Relaxed structures from a DFT study of these cases:
- a single Ir adatom on bare TaC(100)
- a 2-atom Ir cluster on bare TaC(100)
- a 3-atom Ir cluster on bare TaC(100)
- a 4-atom Ir cluster on bare TaC(100)
- a 5-atom Ir cluster on bare TaC(100)
- a 6-atom Ir cluster on bare TaC(100)

They can include metastable forms and reference structures, such as a clean host or a free molecule. Learned potentials proposed many of the starting structures, and made any amorphous part.

A slab (C52IrTa52), relaxed in r2SCAN+rVV10 with the first 52 atoms held:
105
Lattice="11.3545 0 0 0 11.3545 0 0 0 25.2" pbc="T T F"
C 0 0 2
Ta 2.184 0.437 2
C 4.367 0.873 2
Ta 6.551 1.31 2
C 8.734 1.747 2
Ta 10.918 2.184 2
C 1.747 2.62 2
Ta 3.93 3.057 2
C 6.114 3.494 2
Ta 8.298 3.93 2
C 10.481 4.367 2
Ta 1.31 4.804 2
C 3.494 5.24 2
Ta 5.677 5.677 2
C 7.861 6.114 2
Ta 10.044 6.551 2
C 0.873 6.987 2
Ta 3.057 7.424 2
C 5.24 7.861 2
Ta 7.424 8.298 2
C 9.608 8.734 2
Ta 0.437 9.171 2
C 2.62 9.608 2
Ta 4.804 10.044 2
C 6.987 10.481 2
Ta 9.171 10.918 2
Ta 0 0 4.227
C 2.184 0.437 4.227
Ta 4.367 0.873 4.227
C 6.551 1.31 4.227
Ta 8.734 1.747 4.227
C 10.918 2.184 4.227
Ta 1.747 2.62 4.227
C 3.93 3.057 4.227
Ta 6.114 3.494 4.227
C 8.298 3.93 4.227
Ta 10.481 4.367 4.227
C 1.31 4.804 4.227
Ta 3.494 5.24 4.227
C 5.677 5.677 4.227
Ta 7.861 6.114 4.227
C 10.044 6.551 4.227
Ta 0.873 6.987 4.227
C 3.057 7.424 4.227
Ta 5.24 7.861 4.227
C 7.424 8.298 4.227
Ta 9.608 8.734 4.227
C 0.437 9.171 4.227
Ta 2.62 9.608 4.227
C 4.804 10.044 4.227
Ta 6.987 10.481 4.227
C 9.171 10.918 4.227
Ta 2.183 0.435 6.398
Ta 10.919 2.184 6.387
Ta 3.955 3.053 6.417
Ta 8.283 3.906 6.419
Ta 1.31 4.81 6.399
Ta 5.677 5.681 6.386
Ta 10.052 6.552 6.397
Ta 3.052 7.423 6.402
Ta 7.423 8.3 6.398
Ta 0.438 9.165 6.4
Ta 4.809 10.056 6.418
Ta 9.158 10.936 6.418
C 4.359 0.871 6.489
Ta 6.552 1.312 6.489
C 8.743 1.748 6.503
C 1.752 2.624 6.474
C 6.112 3.503 6.503
C 10.478 4.367 6.473
C 3.494 5.24 6.478
C 7.866 6.111 6.471
C 0.874 6.988 6.472
C 5.237 7.863 6.474
C 9.607 8.738 6.474
C 2.62 9.608 6.476
C 6.989 10.473 6.488
C 11.353 11.351 6.474
Ta 1.739 2.631 8.54
Ta 10.485 4.381 8.543
Ta 3.479 5.243 8.549
Ta 7.874 6.128 8.538
Ta 0.872 6.987 8.547
Ta 5.23 7.853 8.543
Ta 9.62 8.733 8.545
Ta 2.619 9.592 8.55
Ta 0.012 11.343 8.543
Ta 4.302 0.851 8.588
C 6.533 1.282 8.55
Ta 8.793 1.745 8.644
Ta 6.096 3.55 8.644
Ta 6.99 10.412 8.586
C 2.178 0.437 8.736
C 10.912 2.183 8.728
C 3.923 3.058 8.717
C 8.314 3.949 8.691
C 1.316 4.802 8.729
C 5.679 5.671 8.728
C 10.045 6.545 8.724
C 3.058 7.427 8.728
C 7.424 8.292 8.737
C 0.432 9.17 8.726
C 4.799 10.041 8.733
C 9.17 10.907 8.721
Ir 6.716 1.583 10.403

A slab (C52IrTa52), relaxed in r2SCAN+rVV10 with the first 52 atoms held:
105
Lattice="11.3545 0 0 0 11.3545 0 0 0 25.2" pbc="T T F"
C 0 0 2
Ta 2.184 0.437 2
C 4.367 0.873 2
Ta 6.551 1.31 2
C 8.734 1.747 2
Ta 10.918 2.184 2
C 1.747 2.62 2
Ta 3.93 3.057 2
C 6.114 3.494 2
Ta 8.298 3.93 2
C 10.481 4.367 2
Ta 1.31 4.804 2
C 3.494 5.24 2
Ta 5.677 5.677 2
C 7.861 6.114 2
Ta 10.044 6.551 2
C 0.873 6.987 2
Ta 3.057 7.424 2
C 5.24 7.861 2
Ta 7.424 8.298 2
C 9.608 8.734 2
Ta 0.437 9.171 2
C 2.62 9.608 2
Ta 4.804 10.044 2
C 6.987 10.481 2
Ta 9.171 10.918 2
Ta 0 0 4.227
C 2.184 0.437 4.227
Ta 4.367 0.873 4.227
C 6.551 1.31 4.227
Ta 8.734 1.747 4.227
C 10.918 2.184 4.227
Ta 1.747 2.62 4.227
C 3.93 3.057 4.227
Ta 6.114 3.494 4.227
C 8.298 3.93 4.227
Ta 10.481 4.367 4.227
C 1.31 4.804 4.227
Ta 3.494 5.24 4.227
C 5.677 5.677 4.227
Ta 7.861 6.114 4.227
C 10.044 6.551 4.227
Ta 0.873 6.987 4.227
C 3.057 7.424 4.227
Ta 5.24 7.861 4.227
C 7.424 8.298 4.227
Ta 9.608 8.734 4.227
C 0.437 9.171 4.227
Ta 2.62 9.608 4.227
C 4.804 10.044 4.227
Ta 6.987 10.481 4.227
C 9.171 10.918 4.227
Ta 2.191 0.438 6.401
Ta 6.543 1.309 6.401
Ta 10.919 2.181 6.391
Ta 3.932 3.05 6.401
Ta 8.308 3.948 6.419
Ta 1.293 4.814 6.419
Ta 5.674 5.676 6.391
Ta 3.06 7.425 6.39
Ta 7.441 8.287 6.419
Ta 0.426 9.154 6.419
Ta 4.802 10.052 6.401
Ta 9.17 10.921 6.391
C 4.367 0.873 6.472
C 8.73 1.751 6.474
C 1.746 2.622 6.477
C 6.116 3.494 6.477
C 10.484 4.357 6.499
C 3.49 5.237 6.474
C 7.851 6.111 6.499
Ta 10.044 6.551 6.481
C 0.884 6.99 6.499
C 5.244 7.865 6.474
C 9.605 8.744 6.499
C 2.619 9.607 6.477
C 6.988 10.479 6.477
C 0.004 11.351 6.474
Ta 0.011 0.01 8.541
Ta 4.367 0.873 8.548
Ta 8.723 1.737 8.541
Ta 1.76 2.619 8.548
Ta 6.113 3.481 8.548
Ta 3.503 5.229 8.541
C 10.044 6.551 8.524
Ta 5.231 7.872 8.541
Ta 2.622 9.621 8.548
Ta 6.974 10.482 8.548
Ta 10.491 4.308 8.618
Ta 7.802 6.104 8.618
Ta 0.932 6.997 8.618
Ta 9.598 8.793 8.618
C 2.183 0.431 8.729
C 6.552 1.315 8.729
C 10.916 2.187 8.732
C 3.925 3.058 8.729
C 8.291 3.926 8.718
C 1.315 4.797 8.718
C 5.681 5.679 8.732
C 3.053 7.423 8.732
C 7.419 8.304 8.718
C 0.443 9.176 8.718
C 4.809 10.043 8.729
C 9.172 10.914 8.732
Ir 10.045 6.552 10.397

A slab (C52IrTa52), relaxed in RPBE with the first 52 atoms held:
105
Lattice="11.3545 0 0 0 11.3545 0 0 0 25.2" pbc="T T F"
C 0 0 2
Ta 2.184 0.437 2
C 4.367 0.873 2
Ta 6.551 1.31 2
C 8.734 1.747 2
Ta 10.918 2.184 2
C 1.747 2.62 2
Ta 3.93 3.057 2
C 6.114 3.494 2
Ta 8.298 3.93 2
C 10.481 4.367 2
Ta 1.31 4.804 2
C 3.494 5.24 2
Ta 5.677 5.677 2
C 7.861 6.114 2
Ta 10.044 6.551 2
C 0.873 6.987 2
Ta 3.057 7.424 2
C 5.24 7.861 2
Ta 7.424 8.298 2
C 9.608 8.734 2
Ta 0.437 9.171 2
C 2.62 9.608 2
Ta 4.804 10.044 2
C 6.987 10.481 2
Ta 9.171 10.918 2
Ta 0 0 4.227
C 2.184 0.437 4.227
Ta 4.367 0.873 4.227
C 6.551 1.31 4.227
Ta 8.734 1.747 4.227
C 10.918 2.184 4.227
Ta 1.747 2.62 4.227
C 3.93 3.057 4.227
Ta 6.114 3.494 4.227
C 8.298 3.93 4.227
Ta 10.481 4.367 4.227
C 1.31 4.804 4.227
Ta 3.494 5.24 4.227
C 5.677 5.677 4.227
Ta 7.861 6.114 4.227
C 10.044 6.551 4.227
Ta 0.873 6.987 4.227
C 3.057 7.424 4.227
Ta 5.24 7.861 4.227
C 7.424 8.298 4.227
Ta 9.608 8.734 4.227
C 0.437 9.171 4.227
Ta 2.62 9.608 4.227
C 4.804 10.044 4.227
Ta 6.987 10.481 4.227
C 9.171 10.918 4.227
Ta 2.182 0.436 6.426
Ta 10.92 2.184 6.423
Ta 1.309 4.81 6.435
Ta 5.677 5.679 6.423
Ta 10.05 6.553 6.434
Ta 3.052 7.423 6.436
Ta 7.425 8.296 6.426
Ta 0.438 9.166 6.435
C 4.36 0.872 6.526
Ta 6.551 1.31 6.511
C 8.742 1.749 6.527
C 1.75 2.624 6.5
Ta 3.946 3.049 6.454
C 6.112 3.502 6.527
Ta 8.289 3.915 6.454
C 10.48 4.367 6.502
C 3.494 5.24 6.503
C 7.864 6.111 6.499
C 0.873 6.988 6.498
C 5.237 7.864 6.5
C 9.607 8.736 6.502
C 2.621 9.608 6.503
Ta 4.812 10.06 6.455
C 6.989 10.474 6.526
Ta 9.156 10.927 6.455
C 11.352 11.351 6.5
C 6.55 1.309 8.598
Ta 1.739 2.632 8.596
Ta 10.484 4.379 8.603
Ta 3.482 5.244 8.604
Ta 7.872 6.123 8.596
Ta 0.874 6.987 8.604
Ta 5.23 7.853 8.597
Ta 9.62 8.732 8.603
Ta 2.618 9.596 8.604
Ta 0.009 11.345 8.597
Ta 4.31 0.864 8.672
Ta 8.791 1.755 8.676
Ta 6.105 3.55 8.676
Ta 6.996 10.424 8.672
C 2.184 0.439 8.805
C 10.917 2.183 8.8
C 3.925 3.064 8.785
C 8.306 3.937 8.783
C 1.316 4.803 8.8
C 5.679 5.676 8.801
C 10.044 6.546 8.799
C 3.058 7.429 8.8
C 7.423 8.298 8.805
C 0.432 9.172 8.799
C 4.797 10.04 8.788
C 9.177 10.911 8.786
Ir 6.563 1.333 10.498

A slab (C52IrTa52), relaxed in PBEsol with the first 52 atoms held:
105
Lattice="11.3545 0 0 0 11.3545 0 0 0 25.2" pbc="T T F"
C 0 0 2
Ta 2.184 0.437 2
C 4.367 0.873 2
Ta 6.551 1.31 2
C 8.734 1.747 2
Ta 10.918 2.184 2
C 1.747 2.62 2
Ta 3.93 3.057 2
C 6.114 3.494 2
Ta 8.298 3.93 2
C 10.481 4.367 2
Ta 1.31 4.804 2
C 3.494 5.24 2
Ta 5.677 5.677 2
C 7.861 6.114 2
Ta 10.044 6.551 2
C 0.873 6.987 2
Ta 3.057 7.424 2
C 5.24 7.861 2
Ta 7.424 8.298 2
C 9.608 8.734 2
Ta 0.437 9.171 2
C 2.62 9.608 2
Ta 4.804 10.044 2
C 6.987 10.481 2
Ta 9.171 10.918 2
Ta 0 0 4.227
C 2.184 0.437 4.227
Ta 4.367 0.873 4.227
C 6.551 1.31 4.227
Ta 8.734 1.747 4.227
C 10.918 2.184 4.227
Ta 1.747 2.62 4.227
C 3.93 3.057 4.227
Ta 6.114 3.494 4.227
C 8.298 3.93 4.227
Ta 10.481 4.367 4.227
C 1.31 4.804 4.227
Ta 3.494 5.24 4.227
C 5.677 5.677 4.227
Ta 7.861 6.114 4.227
C 10.044 6.551 4.227
Ta 0.873 6.987 4.227
C 3.057 7.424 4.227
Ta 5.24 7.861 4.227
C 7.424 8.298 4.227
Ta 9.608 8.734 4.227
C 0.437 9.171 4.227
Ta 2.62 9.608 4.227
C 4.804 10.044 4.227
Ta 6.987 10.481 4.227
C 9.171 10.918 4.227
Ta 2.183 0.436 6.389
Ta 10.919 2.183 6.381
Ta 3.954 3.053 6.407
Ta 8.284 3.908 6.409
Ta 1.309 4.81 6.391
Ta 5.678 5.681 6.38
Ta 10.051 6.553 6.389
Ta 3.052 7.423 6.393
Ta 7.423 8.3 6.39
Ta 0.439 9.165 6.391
Ta 4.809 10.056 6.408
Ta 9.159 10.934 6.407
C 4.359 0.871 6.471
Ta 6.551 1.311 6.464
C 8.743 1.748 6.484
C 1.752 2.624 6.457
C 6.112 3.502 6.484
C 10.478 4.367 6.457
C 3.494 5.24 6.461
C 7.866 6.111 6.455
C 0.874 6.988 6.456
C 5.238 7.864 6.458
C 9.607 8.737 6.458
C 2.62 9.607 6.46
C 6.989 10.473 6.471
C 11.353 11.351 6.457
C 6.533 1.282 8.531
Ta 1.739 2.631 8.517
Ta 10.484 4.38 8.521
Ta 3.481 5.243 8.526
Ta 7.873 6.127 8.516
Ta 0.872 6.987 8.524
Ta 5.231 7.853 8.521
Ta 9.619 8.733 8.523
Ta 2.619 9.593 8.527
Ta 0.011 11.343 8.521
Ta 4.305 0.853 8.564
Ta 8.791 1.746 8.613
Ta 6.097 3.548 8.613
Ta 6.99 10.415 8.563
C 2.178 0.437 8.711
C 10.913 2.182 8.703
C 3.924 3.059 8.694
C 8.314 3.948 8.672
C 1.317 4.802 8.705
C 5.679 5.673 8.703
C 10.045 6.545 8.7
C 3.058 7.427 8.704
C 7.424 8.292 8.712
C 0.432 9.17 8.703
C 4.799 10.042 8.708
C 9.17 10.907 8.697
Ir 6.709 1.569 10.376

A slab (C52Ir2Ta52), relaxed in r2SCAN+rVV10 with the first 52 atoms held:
106
Lattice="11.3545 0 0 0 11.3545 0 0 0 25.2" pbc="T T F"
C 0 0 2
Ta 2.184 0.437 2
C 4.367 0.873 2
Ta 6.551 1.31 2
C 8.734 1.747 2
Ta 10.918 2.184 2
C 1.747 2.62 2
Ta 3.93 3.057 2
C 6.114 3.494 2
Ta 8.298 3.93 2
C 10.481 4.367 2
Ta 1.31 4.804 2
C 3.494 5.24 2
Ta 5.677 5.677 2
C 7.861 6.114 2
Ta 10.044 6.551 2
C 0.873 6.987 2
Ta 3.057 7.424 2
C 5.24 7.861 2
Ta 7.424 8.298 2
C 9.608 8.734 2
Ta 0.437 9.171 2
C 2.62 9.608 2
Ta 4.804 10.044 2
C 6.987 10.481 2
Ta 9.171 10.918 2
Ta 0 0 4.227
C 2.184 0.437 4.227
Ta 4.367 0.873 4.227
C 6.551 1.31 4.227
Ta 8.734 1.747 4.227
C 10.918 2.184 4.227
Ta 1.747 2.62 4.227
C 3.93 3.057 4.227
Ta 6.114 3.494 4.227
C 8.298 3.93 4.227
Ta 10.481 4.367 4.227
C 1.31 4.804 4.227
Ta 3.494 5.24 4.227
C 5.677 5.677 4.227
Ta 7.861 6.114 4.227
C 10.044 6.551 4.227
Ta 0.873 6.987 4.227
C 3.057 7.424 4.227
Ta 5.24 7.861 4.227
C 7.424 8.298 4.227
Ta 9.608 8.734 4.227
C 0.437 9.171 4.227
Ta 2.62 9.608 4.227
C 4.804 10.044 4.227
Ta 6.987 10.481 4.227
C 9.171 10.918 4.227
Ta 2.19 0.43 6.388
Ta 10.903 2.2 6.394
Ta 3.946 3.04 6.394
Ta 1.304 4.81 6.388
Ta 5.696 5.671 6.392
Ta 10.042 6.535 6.414
Ta 3.051 7.435 6.394
Ta 7.424 8.297 6.388
Ta 0.443 9.16 6.394
Ta 4.806 10.06 6.414
Ta 9.152 10.924 6.392
C 4.362 0.871 6.492
Ta 6.56 1.325 6.512
C 8.748 1.737 6.513
C 1.747 2.62 6.478
C 6.1 3.504 6.513
Ta 8.289 3.915 6.512
C 10.486 4.37 6.493
C 3.496 5.242 6.478
C 7.864 6.119 6.489
C 0.873 6.986 6.472
C 5.238 7.864 6.476
C 9.61 8.731 6.476
C 2.62 9.609 6.472
C 6.984 10.476 6.489
C 11.352 11.353 6.477
Ta 1.747 2.62 8.539
Ta 3.472 5.255 8.54
Ta 0.874 6.998 8.546
Ta 5.226 7.856 8.543
Ta 9.622 8.739 8.543
Ta 2.619 9.597 8.546
Ta 0.021 11.34 8.54
Ta 4.316 0.841 8.603
C 6.525 1.273 8.562
C 8.323 3.967 8.562
Ta 10.532 4.399 8.603
Ta 7.874 6.177 8.597
Ta 6.974 10.418 8.596
C 2.177 0.436 8.735
Ta 8.815 1.687 8.703
C 10.929 2.169 8.713
C 3.919 3.072 8.713
Ta 6.033 3.554 8.703
C 1.316 4.804 8.735
C 5.662 5.684 8.714
C 10.053 6.558 8.721
C 3.058 7.428 8.722
C 7.424 8.297 8.749
C 0.435 9.167 8.722
C 4.795 10.037 8.721
C 9.186 10.911 8.714
Ir 6.703 1.547 10.422
Ir 8.147 3.695 10.422

A slab (C52Ir2Ta52, net moment 1 μB), relaxed in r2SCAN+rVV10 with the first 52 atoms held:
106
Lattice="11.3545 0 0 0 11.3545 0 0 0 25.2" pbc="T T F"
C 0 0 2
Ta 2.184 0.437 2
C 4.367 0.873 2
Ta 6.551 1.31 2
C 8.734 1.747 2
Ta 10.918 2.184 2
C 1.747 2.62 2
Ta 3.93 3.057 2
C 6.114 3.494 2
Ta 8.298 3.93 2
C 10.481 4.367 2
Ta 1.31 4.804 2
C 3.494 5.24 2
Ta 5.677 5.677 2
C 7.861 6.114 2
Ta 10.044 6.551 2
C 0.873 6.987 2
Ta 3.057 7.424 2
C 5.24 7.861 2
Ta 7.424 8.298 2
C 9.608 8.734 2
Ta 0.437 9.171 2
C 2.62 9.608 2
Ta 4.804 10.044 2
C 6.987 10.481 2
Ta 9.171 10.918 2
Ta 0 0 4.227
C 2.184 0.437 4.227
Ta 4.367 0.873 4.227
C 6.551 1.31 4.227
Ta 8.734 1.747 4.227
C 10.918 2.184 4.227
Ta 1.747 2.62 4.227
C 3.93 3.057 4.227
Ta 6.114 3.494 4.227
C 8.298 3.93 4.227
Ta 10.481 4.367 4.227
C 1.31 4.804 4.227
Ta 3.494 5.24 4.227
C 5.677 5.677 4.227
Ta 7.861 6.114 4.227
C 10.044 6.551 4.227
Ta 0.873 6.987 4.227
C 3.057 7.424 4.227
Ta 5.24 7.861 4.227
C 7.424 8.298 4.227
Ta 9.608 8.734 4.227
C 0.437 9.171 4.227
Ta 2.62 9.608 4.227
C 4.804 10.044 4.227
Ta 6.987 10.481 4.227
C 9.171 10.918 4.227
Ta 2.203 0.424 6.416
Ta 6.538 1.291 6.415
Ta 10.919 2.19 6.403
Ta 3.932 3.054 6.391
Ta 8.304 3.929 6.403
Ta 1.304 4.805 6.403
Ta 5.676 5.681 6.391
Ta 10.043 6.544 6.403
Ta 3.07 7.443 6.415
Ta 7.405 8.31 6.416
Ta 0.44 9.172 6.391
Ta 9.167 10.917 6.391
C 0.005 0.002 6.479
C 4.365 0.882 6.5
C 8.732 1.744 6.478
C 1.75 2.618 6.478
C 6.116 3.488 6.479
C 10.481 4.367 6.473
C 3.491 5.246 6.479
C 7.858 6.117 6.478
C 0.876 6.99 6.478
C 5.243 7.852 6.5
C 9.602 8.732 6.479
C 2.611 9.605 6.5
Ta 4.804 10.044 6.487
C 6.997 10.483 6.5
Ta 11.35 0.006 8.546
Ta 8.738 1.753 8.549
Ta 1.74 2.623 8.549
Ta 6.12 3.498 8.546
Ta 10.481 4.367 8.549
Ta 3.488 5.236 8.546
Ta 7.867 6.111 8.549
Ta 0.87 6.981 8.549
Ta 9.611 8.728 8.546
C 4.804 10.044 8.508
Ta 4.362 0.896 8.639
Ta 5.246 7.838 8.64
Ta 2.597 9.602 8.639
Ta 7.01 10.487 8.639
C 2.172 0.447 8.705
C 6.561 1.322 8.705
C 10.923 2.182 8.723
C 3.933 3.052 8.73
C 8.296 3.926 8.723
C 1.312 4.809 8.723
C 5.675 5.683 8.73
C 10.039 6.552 8.723
C 3.047 7.412 8.705
C 7.436 8.288 8.704
C 0.442 9.174 8.73
C 9.165 10.915 8.73
Ir 4.804 10.044 10.45
Ir 4.807 10.044 12.743

A slab (C52Ir2Ta52), relaxed in RPBE with the first 52 atoms held:
106
Lattice="11.3545 0 0 0 11.3545 0 0 0 25.2" pbc="T T F"
C 0 0 2
Ta 2.184 0.437 2
C 4.367 0.873 2
Ta 6.551 1.31 2
C 8.734 1.747 2
Ta 10.918 2.184 2
C 1.747 2.62 2
Ta 3.93 3.057 2
C 6.114 3.494 2
Ta 8.298 3.93 2
C 10.481 4.367 2
Ta 1.31 4.804 2
C 3.494 5.24 2
Ta 5.677 5.677 2
C 7.861 6.114 2
Ta 10.044 6.551 2
C 0.873 6.987 2
Ta 3.057 7.424 2
C 5.24 7.861 2
Ta 7.424 8.298 2
C 9.608 8.734 2
Ta 0.437 9.171 2
C 2.62 9.608 2
Ta 4.804 10.044 2
C 6.987 10.481 2
Ta 9.171 10.918 2
Ta 0 0 4.227
C 2.184 0.437 4.227
Ta 4.367 0.873 4.227
C 6.551 1.31 4.227
Ta 8.734 1.747 4.227
C 10.918 2.184 4.227
Ta 1.747 2.62 4.227
C 3.93 3.057 4.227
Ta 6.114 3.494 4.227
C 8.298 3.93 4.227
Ta 10.481 4.367 4.227
C 1.31 4.804 4.227
Ta 3.494 5.24 4.227
C 5.677 5.677 4.227
Ta 7.861 6.114 4.227
C 10.044 6.551 4.227
Ta 0.873 6.987 4.227
C 3.057 7.424 4.227
Ta 5.24 7.861 4.227
C 7.424 8.298 4.227
Ta 9.608 8.734 4.227
C 0.437 9.171 4.227
Ta 2.62 9.608 4.227
C 4.804 10.044 4.227
Ta 6.987 10.481 4.227
C 9.171 10.918 4.227
Ta 2.189 0.431 6.42
Ta 10.904 2.197 6.425
Ta 3.944 3.044 6.425
Ta 1.304 4.81 6.42
Ta 5.694 5.672 6.424
Ta 10.043 6.537 6.449
Ta 3.052 7.433 6.427
Ta 7.424 8.297 6.42
Ta 0.442 9.162 6.428
Ta 4.806 10.058 6.449
Ta 9.155 10.923 6.424
C 4.364 0.871 6.519
Ta 6.559 1.323 6.541
C 8.746 1.737 6.546
C 1.747 2.62 6.504
C 6.102 3.503 6.545
Ta 8.29 3.917 6.541
C 10.485 4.369 6.519
C 3.495 5.242 6.503
C 7.865 6.118 6.516
C 0.873 6.987 6.498
C 5.238 7.864 6.503
C 9.61 8.732 6.503
C 2.62 9.608 6.498
C 6.983 10.477 6.516
C 11.353 11.352 6.503
C 6.528 1.278 8.63
Ta 1.747 2.62 8.592
C 8.32 3.962 8.63
Ta 3.474 5.256 8.595
Ta 0.875 6.997 8.601
Ta 5.226 7.858 8.598
Ta 9.622 8.737 8.598
Ta 2.618 9.598 8.601
Ta 0.02 11.339 8.595
Ta 4.315 0.845 8.656
Ta 10.534 4.396 8.656
Ta 7.873 6.175 8.652
Ta 6.975 10.419 8.652
C 2.176 0.437 8.805
Ta 8.813 1.688 8.759
C 10.931 2.17 8.779
C 3.917 3.071 8.779
Ta 6.035 3.552 8.759
C 1.318 4.804 8.805
C 5.662 5.687 8.781
C 10.053 6.556 8.792
C 3.059 7.428 8.794
C 7.424 8.297 8.817
C 0.435 9.167 8.794
C 4.795 10.039 8.792
C 9.186 10.908 8.782
Ir 6.695 1.531 10.521
Ir 8.153 3.709 10.521

A slab (C52Ir2Ta52), relaxed in PBEsol with the first 52 atoms held:
106
Lattice="11.3545 0 0 0 11.3545 0 0 0 25.2" pbc="T T F"
C 0 0 2
Ta 2.184 0.437 2
C 4.367 0.873 2
Ta 6.551 1.31 2
C 8.734 1.747 2
Ta 10.918 2.184 2
C 1.747 2.62 2
Ta 3.93 3.057 2
C 6.114 3.494 2
Ta 8.298 3.93 2
C 10.481 4.367 2
Ta 1.31 4.804 2
C 3.494 5.24 2
Ta 5.677 5.677 2
C 7.861 6.114 2
Ta 10.044 6.551 2
C 0.873 6.987 2
Ta 3.057 7.424 2
C 5.24 7.861 2
Ta 7.424 8.298 2
C 9.608 8.734 2
Ta 0.437 9.171 2
C 2.62 9.608 2
Ta 4.804 10.044 2
C 6.987 10.481 2
Ta 9.171 10.918 2
Ta 0 0 4.227
C 2.184 0.437 4.227
Ta 4.367 0.873 4.227
C 6.551 1.31 4.227
Ta 8.734 1.747 4.227
C 10.918 2.184 4.227
Ta 1.747 2.62 4.227
C 3.93 3.057 4.227
Ta 6.114 3.494 4.227
C 8.298 3.93 4.227
Ta 10.481 4.367 4.227
C 1.31 4.804 4.227
Ta 3.494 5.24 4.227
C 5.677 5.677 4.227
Ta 7.861 6.114 4.227
C 10.044 6.551 4.227
Ta 0.873 6.987 4.227
C 3.057 7.424 4.227
Ta 5.24 7.861 4.227
C 7.424 8.298 4.227
Ta 9.608 8.734 4.227
C 0.437 9.171 4.227
Ta 2.62 9.608 4.227
C 4.804 10.044 4.227
Ta 6.987 10.481 4.227
C 9.171 10.918 4.227
Ta 2.19 0.431 6.38
Ta 10.904 2.197 6.385
Ta 3.944 3.043 6.385
Ta 1.304 4.809 6.38
Ta 5.695 5.673 6.384
Ta 10.043 6.537 6.404
Ta 3.051 7.434 6.385
Ta 7.424 8.297 6.38
Ta 0.443 9.161 6.385
Ta 4.806 10.059 6.404
Ta 9.153 10.922 6.384
C 4.362 0.871 6.473
Ta 6.559 1.324 6.485
C 8.747 1.736 6.495
C 1.747 2.62 6.46
C 6.101 3.504 6.495
Ta 8.289 3.916 6.485
C 10.486 4.37 6.473
C 3.496 5.243 6.46
C 7.865 6.119 6.47
C 0.873 6.986 6.456
C 5.237 7.864 6.459
C 9.61 8.731 6.459
C 2.62 9.609 6.456
C 6.983 10.476 6.47
C 11.352 11.352 6.46
C 6.522 1.27 8.545
Ta 1.747 2.62 8.515
C 8.326 3.971 8.545
Ta 3.474 5.255 8.517
Ta 0.874 6.997 8.523
Ta 5.226 7.857 8.52
Ta 9.622 8.738 8.52
Ta 2.619 9.598 8.523
Ta 0.02 11.34 8.517
Ta 4.316 0.845 8.573
Ta 10.532 4.396 8.573
Ta 7.872 6.175 8.568
Ta 6.976 10.42 8.568
C 2.176 0.436 8.709
Ta 8.815 1.687 8.666
C 10.93 2.169 8.691
C 3.918 3.071 8.691
Ta 6.033 3.553 8.666
C 1.317 4.804 8.709
C 5.662 5.686 8.692
C 10.053 6.556 8.7
C 3.058 7.428 8.698
C 7.424 8.297 8.721
C 0.435 9.166 8.698
C 4.795 10.039 8.7
C 9.186 10.909 8.692
Ir 6.71 1.554 10.398
Ir 8.138 3.686 10.398

A slab (C52Ir2Ta52, net moment 1.1 μB), relaxed in RPBE with the first 52 atoms held:
106
Lattice="11.3545 0 0 0 11.3545 0 0 0 25.2" pbc="T T F"
C 0 0 2
Ta 2.184 0.437 2
C 4.367 0.873 2
Ta 6.551 1.31 2
C 8.734 1.747 2
Ta 10.918 2.184 2
C 1.747 2.62 2
Ta 3.93 3.057 2
C 6.114 3.494 2
Ta 8.298 3.93 2
C 10.481 4.367 2
Ta 1.31 4.804 2
C 3.494 5.24 2
Ta 5.677 5.677 2
C 7.861 6.114 2
Ta 10.044 6.551 2
C 0.873 6.987 2
Ta 3.057 7.424 2
C 5.24 7.861 2
Ta 7.424 8.298 2
C 9.608 8.734 2
Ta 0.437 9.171 2
C 2.62 9.608 2
Ta 4.804 10.044 2
C 6.987 10.481 2
Ta 9.171 10.918 2
Ta 0 0 4.227
C 2.184 0.437 4.227
Ta 4.367 0.873 4.227
C 6.551 1.31 4.227
Ta 8.734 1.747 4.227
C 10.918 2.184 4.227
Ta 1.747 2.62 4.227
C 3.93 3.057 4.227
Ta 6.114 3.494 4.227
C 8.298 3.93 4.227
Ta 10.481 4.367 4.227
C 1.31 4.804 4.227
Ta 3.494 5.24 4.227
C 5.677 5.677 4.227
Ta 7.861 6.114 4.227
C 10.044 6.551 4.227
Ta 0.873 6.987 4.227
C 3.057 7.424 4.227
Ta 5.24 7.861 4.227
C 7.424 8.298 4.227
Ta 9.608 8.734 4.227
C 0.437 9.171 4.227
Ta 2.62 9.608 4.227
C 4.804 10.044 4.227
Ta 6.987 10.481 4.227
C 9.171 10.918 4.227
Ta 10.919 2.19 6.437
Ta 3.931 3.054 6.423
Ta 8.303 3.929 6.437
Ta 1.304 4.805 6.437
Ta 5.676 5.681 6.423
Ta 10.043 6.545 6.437
Ta 0.44 9.172 6.423
Ta 9.168 10.917 6.423
C 0.004 0.002 6.505
Ta 2.201 0.425 6.45
C 4.365 0.881 6.527
Ta 6.539 1.292 6.45
C 8.732 1.745 6.505
C 1.749 2.618 6.505
C 6.116 3.49 6.505
C 10.481 4.367 6.499
C 3.492 5.245 6.505
C 7.859 6.116 6.505
C 0.875 6.99 6.505
Ta 3.068 7.442 6.45
C 5.242 7.853 6.527
Ta 7.406 8.309 6.45
C 9.603 8.732 6.505
C 2.612 9.606 6.527
Ta 4.804 10.044 6.524
C 6.995 10.483 6.527
Ta 11.351 0.006 8.601
Ta 8.738 1.753 8.604
Ta 1.74 2.624 8.604
Ta 6.12 3.497 8.601
Ta 10.481 4.367 8.605
Ta 3.487 5.237 8.601
Ta 7.867 6.11 8.604
Ta 0.87 6.981 8.604
Ta 9.611 8.728 8.6
C 4.804 10.044 8.584
Ta 4.362 0.898 8.694
Ta 5.246 7.836 8.694
Ta 2.595 9.602 8.694
Ta 7.013 10.487 8.694
C 2.172 0.447 8.775
C 6.561 1.321 8.775
C 10.923 2.182 8.794
C 3.933 3.054 8.799
C 8.296 3.925 8.794
C 1.312 4.809 8.794
C 5.675 5.68 8.799
C 10.039 6.552 8.794
C 3.047 7.413 8.775
C 7.435 8.287 8.775
C 0.44 9.173 8.799
C 9.168 10.915 8.799
Ir 4.804 10.044 10.556
Ir 4.806 10.044 12.876
